Relaxed point defects in Y4C7 (P21/c)

Each is one defect in a periodic cell, named by the atoms that it adds and removes. Nearby atoms may have rearranged, and its site needn't be the most stable one. Unless it was free, the lattice is the bulk crystal's, which may come from another functional.

One C vacancy (C83Y48), relaxed in r2SCAN:
131
Lattice="11.1227 0 0.0024 0 12.6074 0 12.7343 12.6074 13.6211" pbc="T T T"
Y 2.694 2.997 0.107
Y 6.419 2.998 0.101
Y 10.103 2.988 0.085
C 10.238 11.14 0.648
C 0.816 4.921 0.661
C 4.514 4.923 0.668
C 8.231 4.918 0.669
C 2.822 11.145 0.667
C 6.529 11.131 0.685
Y 4.591 12.8 1.469
Y 8.303 12.804 1.455
Y 12.008 12.79 1.463
Y 2.985 6.789 1.608
Y 6.696 6.791 1.608
Y 10.405 6.785 1.607
C 4.955 4.983 1.91
C 8.666 4.98 1.913
C 12.364 4.979 1.91
C 4.774 8.454 2.071
C 8.476 8.456 2.062
C 12.185 8.45 2.062
C 2.69 14.394 2.419
C 6.436 14.378 2.396
C 10.13 14.37 2.422
Y 2.778 10.123 2.847
Y 10.191 10.13 2.825
Y 6.485 10.139 2.858
C 5.432 5.228 3.121
C 9.138 5.229 3.124
C 12.83 5.231 3.124
C 4.322 8.203 3.307
C 8.028 8.207 3.301
C 11.731 8.204 3.3
C 5.773 14.508 3.511
C 9.482 14.499 3.547
C 13.153 14.503 3.544
C 12.072 11.513 3.646
C 4.656 11.544 3.692
C 8.39 11.539 3.695
Y 14.723 3.824 3.946
Y 7.324 3.816 3.961
Y 11.02 3.808 3.989
C 7.362 8.064 4.414
C 11.062 8.063 4.411
C 14.77 8.062 4.418
C 5.323 14.761 4.75
C 9.059 14.742 4.8
C 12.715 14.74 4.794
C 5.126 11.298 4.904
C 8.832 11.284 4.914
C 12.563 11.271 4.861
Y 10.844 12.987 5.135
Y 7.12 13.1 5.227
Y 14.526 13.111 5.222
Y 5.491 6.497 5.339
Y 9.193 6.495 5.348
Y 12.904 6.509 5.34
C 12.874 11.332 6.142
C 7.259 17.434 6.148
C 14.655 17.428 6.144
C 16.675 11.242 6.154
C 9.248 11.258 6.168
C 10.958 17.408 6.175
Y 7.361 9.306 6.702
Y 11.063 9.315 6.701
Y 14.779 9.313 6.699
Y 16.517 15.925 6.927
Y 9.085 15.934 6.96
Y 12.859 15.961 6.953
C 9.196 7.796 7.484
C 12.905 7.801 7.475
C 16.608 7.792 7.481
C 7.228 13.997 7.478
C 14.62 14.017 7.468
Y 10.965 18.734 8.286
Y 14.682 18.749 8.278
Y 18.378 18.739 8.281
Y 9.326 12.117 8.43
Y 13.071 12.138 8.394
Y 16.77 12.129 8.431
C 10.996 14.054 8.489
C 15.032 13.941 8.719
C 18.722 13.927 8.745
C 11.139 10.457 8.875
C 14.852 10.453 8.871
C 18.557 10.466 8.888
C 9.069 17.181 9.215
C 12.82 17.193 9.22
C 16.501 17.161 9.209
C 11.734 13.818 9.552
Y 9.141 21.4 9.671
Y 12.847 21.404 9.663
Y 16.549 21.394 9.675
C 15.477 13.673 9.933
C 19.123 13.645 9.971
C 10.685 10.73 10.104
C 14.388 10.723 10.101
C 18.096 10.706 10.126
C 12.123 17.03 10.31
C 15.816 17.013 10.309
C 19.51 17.033 10.322
C 11.017 19.992 10.505
C 14.725 19.984 10.507
C 18.433 19.983 10.506
Y 21.047 15.119 10.64
Y 13.628 15.076 10.745
Y 17.347 15.089 10.782
C 17.42 10.835 11.231
C 13.699 10.878 11.2
C 21.118 10.903 11.203
C 11.646 16.764 11.535
C 15.355 16.752 11.542
C 19.066 16.773 11.56
C 11.485 20.24 11.718
C 15.19 20.236 11.72
C 18.9 20.234 11.718
Y 13.442 18.42 12.004
Y 17.147 18.426 12.011
Y 20.863 18.424 12.017
Y 11.82 12.436 12.155
Y 15.537 12.426 12.152
Y 19.263 12.435 12.154
C 13.587 14.084 12.914
C 21.04 14.059 12.926
C 17.302 14.1 12.961
C 15.627 20.302 12.962
C 19.335 20.302 12.961
C 23.042 20.299 12.964
Y 13.725 22.227 13.494
Y 17.435 22.228 13.513
Y 21.132 22.226 13.502
